Relaxed structures from a DFT study of gaseous MnO3Cl; name: chlorotrioxomanganese

They can include metastable forms and fragments. An ion may have rearranged or come apart. Learned potentials proposed many of the starting structures.

The neutral form of MnO3Cl (1 Cl, 1 Mn and 3 O atoms, singlet), relaxed in ωB97X-D3(BJ):
5
pbc="F F F"
Mn -0.071 -0.024 -0.135
O 0.292 -1.447 -0.588
O -1.578 0.129 0.118
O 0.458 1.039 -1.11
Cl 0.898 0.303 1.714

The cation of MnO3Cl (1 Cl, 1 Mn and 3 O atoms, charge +1, doublet), relaxed in ωB97X-D3(BJ):
5
pbc="F F F"
Mn 0.177 0.316 -0.005
O -0.434 -1.386 -0.441
O -1.415 -0.618 -0.238
O 0.582 1.225 -1.103
Cl 1.089 0.461 1.788

The anion of MnO3Cl (1 Cl, 1 Mn and 3 O atoms, charge -1, doublet), relaxed in ωB97X-D3(BJ):
5
pbc="F F F"
Mn -0.106 -0.066 -0.146
O 0.355 -1.5 -0.587
O -1.638 0.163 0.11
O 0.479 1.049 -1.133
Cl 0.911 0.354 1.755
